Relaxed structures from a DFT study of interstitial O in amorphous In-Zn oxide (In:Zn = 1:3)

They can include metastable forms and reference structures, such as a clean host or a free molecule. Learned potentials proposed many of the starting structures, and made any amorphous part.

A periodic cell (In18O82Zn54, charge -2), relaxed in r2SCAN:
154
Lattice="12.3941 0 0 0 12.3941 0 0 0 12.3941" pbc="T T T"
Zn 8.095 9.916 0.019
Zn 9.211 0.724 0.241
O 10.081 9.334 0.308
Zn 10.458 7.448 0.389
Zn 1.369 8.36 0.462
Zn 9 4.617 0.603
O 8.703 2.679 0.743
O 0.813 4.828 0.886
O 8.173 11.643 0.888
O 4.964 11.013 1.026
Zn 1.729 11.988 1.009
O 0.728 1.374 1.231
O 7.031 4.936 1.177
O 7.126 8.856 1.309
Zn 6.41 12.193 1.337
O 5.653 1.677 1.366
In 6.516 6.944 1.483
O 12.155 7.704 1.48
O 10.097 5.861 1.565
O 0.131 11.074 1.609
O 3.337 4.573 1.678
Zn 3.054 6.647 1.94
Zn 7.124 3.031 2.006
In 1.543 3.147 1.987
O 2.526 8.751 2.011
O 10.18 0.819 2.176
Zn 4.055 1.102 2.221
Zn 10.297 2.713 2.241
In 11.333 9.557 2.155
Zn 3.768 10.238 2.292
In 12.194 5.773 2.455
Zn 11.981 0.313 2.555
O 2.881 12.018 2.653
O 4.879 6.689 2.773
O 11.991 3.534 2.93
Zn 7.992 9.13 2.926
Zn 4.727 4.611 2.999
Zn 8.871 12.063 3.022
O 6.93 0.091 3.243
O 9.651 10.108 3.235
O 2.8 2.153 3.306
O 8.911 3.565 3.328
O 7.859 7.122 3.294
O 1.64 6.308 3.396
O 5.999 3.276 3.643
In 9.176 5.596 3.557
Zn 1.641 8.331 3.699
O 4.65 9.847 4.01
O 12.253 9.027 4.108
O 11.122 5.768 4.322
Zn 4.804 7.872 4.327
Zn 6.073 11.089 4.277
O 0.012 0.235 4.437
Zn 2.127 0.38 4.418
Zn 6.513 1.527 4.501
O 7.394 9.652 4.747
Zn 3.391 3.022 4.915
Zn 12.013 3.867 4.863
O 4.206 4.762 4.978
Zn 0.198 10.714 5.028
O 9.14 12.208 5.068
Zn 8.942 3.156 5.197
Zn 11.435 7.53 5.194
O 2.956 8.003 5.158
Zn 7.699 7.362 5.253
In 2.306 5.863 5.383
In 9.423 10.095 5.388
O 1.486 3.852 5.46
Zn 6.142 4.285 5.508
O 8.021 5.328 5.552
Zn 3.457 9.881 5.628
O 2.001 11.115 5.631
O 6.054 0.049 5.761
O 9.596 7.971 5.782
O 7.295 2.645 5.919
O 10.692 2.833 5.91
O 3.186 1.411 6.003
O 5.908 7.599 5.981
In 10.873 0.604 6.078
O 0.535 6.943 6.276
O 11.166 10.764 6.423
Zn 6.416 9.446 6.565
Zn 7.763 12.042 6.745
O 4.771 10.333 7.019
In 1.662 2.451 7.14
O 0.313 0.858 7.227
O 8.19 9.842 7.329
In 4.744 0.206 7.396
O 3.06 6.183 7.356
Zn 4.962 6.625 7.417
Zn 1.83 7.875 7.492
Zn 1.64 11.534 7.504
O 9.183 0.683 7.598
O 5.96 4.92 7.56
Zn 7.647 2.017 7.729
In 8.085 5.247 7.663
Zn 10.695 3.453 7.814
Zn 11.839 6.435 7.806
Zn 9.266 8.221 7.771
O 0.362 3.892 8.074
O 10.279 5.395 8.124
O 2.308 9.544 8.215
O 5.755 1.89 8.319
Zn 11.206 10.174 8.297
O 11.029 8.245 8.545
O 6.678 11.808 8.509
O 8.537 3.471 8.592
O 3.059 12.347 8.646
O 3.001 3.071 8.708
Zn 4.258 9.521 8.674
In 2.057 5.095 8.902
O 8.175 6.995 8.866
In 4.99 3.727 9.025
O 0.978 6.909 9.036
O 5.184 7.793 8.995
O 0.305 11.179 9.032
Zn 12.171 0.62 9.13
O 10.788 2.078 9.246
Zn 7.953 10.525 9.23
Zn 9.646 0.317 9.53
O 9.898 10.776 9.644
Zn 6.492 0.776 9.912
Zn 12.382 3.193 9.938
Zn 9.655 6.121 9.914
Zn 6.882 7.83 10.087
O 3.837 5.339 10.189
Zn 12.163 7.867 10.174
In 1.821 10.327 10.201
In 2.89 1.215 10.396
O 0.851 1.522 10.436
In 9.166 2.985 10.607
O 3.8 9.522 10.637
O 8.247 1.123 10.661
O 1.103 4.598 10.687
O 7.372 9.523 10.707
O 6.03 3.404 10.802
In 4.142 7.38 10.844
O 4.9 0.543 10.948
O 8.599 4.973 11.101
O 11.039 6.586 11.157
O 0.427 9.25 11.356
Zn 10.894 10.601 11.431
O 10.777 0.137 11.548
Zn 6.627 5 11.573
O 2.417 11.777 11.615
O 11.042 3.283 11.66
O 6.031 6.851 11.688
Zn 4.387 11.15 11.654
Zn 11.95 5.003 11.827
Zn 12.041 1.496 12.042
Zn 5.103 2.256 12.04
O 3.18 2.631 11.979
In 2.731 4.698 12.003
O 2.735 6.916 12.326

A periodic cell (In18O82Zn54, charge -2), relaxed in HSE06:
154
Lattice="12.3941 0 0 0 12.3941 0 0 0 12.3941" pbc="T T T"
Zn 8.068 9.912 0.034
Zn 9.193 0.749 0.257
O 10.094 9.349 0.313
Zn 10.483 7.463 0.382
Zn 1.395 8.338 0.472
Zn 9 4.624 0.584
O 8.722 2.692 0.771
O 0.808 4.835 0.891
O 8.16 11.651 0.877
O 4.989 10.97 1.022
Zn 1.725 11.998 1.017
O 0.725 1.388 1.227
O 7.037 4.944 1.164
O 7.16 8.812 1.318
Zn 6.395 12.195 1.349
O 5.649 1.682 1.361
In 6.506 6.93 1.48
O 12.156 7.713 1.495
O 10.104 5.864 1.551
O 0.139 11.081 1.636
O 3.331 4.555 1.66
Zn 3.058 6.63 1.942
Zn 7.121 3.047 2.008
In 1.519 3.16 1.983
O 2.54 8.746 2.018
O 10.174 0.82 2.202
Zn 4.045 1.151 2.232
In 11.346 9.566 2.153
Zn 10.277 2.712 2.27
Zn 3.778 10.246 2.305
In 12.197 5.782 2.451
Zn 11.979 0.323 2.559
O 2.899 12.039 2.649
O 4.885 6.681 2.768
O 11.987 3.546 2.928
Zn 8.013 9.091 2.941
Zn 4.705 4.606 3.005
Zn 8.869 12.048 3.024
O 6.928 0.088 3.25
O 9.662 10.086 3.236
O 2.777 2.184 3.291
O 8.905 3.592 3.342
O 7.851 7.093 3.306
O 1.64 6.297 3.399
In 9.193 5.605 3.529
O 5.986 3.272 3.64
Zn 1.645 8.322 3.695
O 4.653 9.846 4.024
O 12.261 9.036 4.101
O 11.119 5.787 4.297
Zn 4.8 7.868 4.328
Zn 6.082 11.087 4.293
O 0.009 0.239 4.444
Zn 2.126 0.377 4.43
Zn 6.519 1.522 4.507
O 7.402 9.65 4.747
Zn 3.345 3.034 4.915
Zn 12.01 3.868 4.857
O 4.193 4.762 4.978
Zn 0.195 10.721 5.036
O 9.15 12.183 5.07
Zn 8.932 3.217 5.219
Zn 11.44 7.542 5.177
O 2.957 7.997 5.16
Zn 7.71 7.333 5.26
In 2.299 5.87 5.389
In 9.425 10.087 5.384
O 1.473 3.871 5.479
Zn 6.131 4.277 5.51
O 8.04 5.314 5.575
Zn 3.463 9.879 5.638
O 2 11.103 5.641
O 6.054 0.047 5.777
O 9.598 7.976 5.782
O 7.286 2.649 5.912
O 10.687 2.832 5.901
O 3.155 1.417 5.99
O 5.917 7.582 5.979
In 10.868 0.604 6.07
O 0.527 6.946 6.269
O 11.157 10.766 6.421
Zn 6.419 9.426 6.558
Zn 7.776 12.028 6.739
O 4.782 10.324 7.034
In 1.656 2.448 7.14
O 0.305 0.863 7.221
O 8.189 9.842 7.325
In 4.777 0.19 7.422
O 3.053 6.181 7.353
Zn 4.96 6.615 7.421
Zn 1.826 7.862 7.499
Zn 1.659 11.535 7.515
O 9.176 0.704 7.569
O 5.959 4.912 7.574
Zn 7.636 2.032 7.719
In 8.078 5.242 7.676
Zn 10.709 3.45 7.805
Zn 11.832 6.443 7.802
Zn 9.269 8.218 7.77
O 0.365 3.879 8.081
O 10.278 5.394 8.121
O 2.308 9.534 8.228
O 5.748 1.894 8.323
Zn 11.214 10.189 8.301
O 6.691 11.829 8.517
O 8.548 3.475 8.58
O 11.026 8.262 8.552
O 3.08 12.371 8.636
O 2.999 3.101 8.67
Zn 4.25 9.502 8.679
In 2.056 5.092 8.897
O 8.173 6.987 8.856
In 4.972 3.723 9.02
O 0.968 6.886 9.024
O 5.179 7.781 9.004
O 0.326 11.175 9.042
Zn 12.191 0.619 9.123
O 10.795 2.067 9.236
Zn 7.95 10.527 9.225
Zn 9.615 0.357 9.499
O 9.895 10.825 9.626
Zn 6.485 0.797 9.92
Zn 0.009 3.187 9.935
Zn 9.656 6.115 9.905
Zn 6.878 7.823 10.087
O 3.824 5.344 10.184
Zn 12.168 7.856 10.169
In 1.821 10.301 10.212
In 2.89 1.181 10.41
O 0.865 1.516 10.433
In 9.198 2.993 10.578
O 3.796 9.501 10.643
O 8.242 1.167 10.655
O 1.116 4.602 10.688
O 7.412 9.503 10.697
O 5.991 3.417 10.793
In 4.145 7.367 10.848
O 4.895 0.528 10.954
O 8.599 4.956 11.083
O 11.032 6.587 11.153
O 0.489 9.193 11.353
Zn 10.787 10.652 11.434
O 10.755 0.171 11.568
O 11.051 3.297 11.625
Zn 6.633 4.994 11.565
O 2.414 11.76 11.614
O 6.025 6.846 11.687
Zn 4.38 11.13 11.667
Zn 11.961 5.01 11.818
O 3.176 2.629 11.946
Zn 12.044 1.505 12.032
Zn 5.091 2.25 12.033
In 2.736 4.689 11.993
O 2.761 6.893 12.332
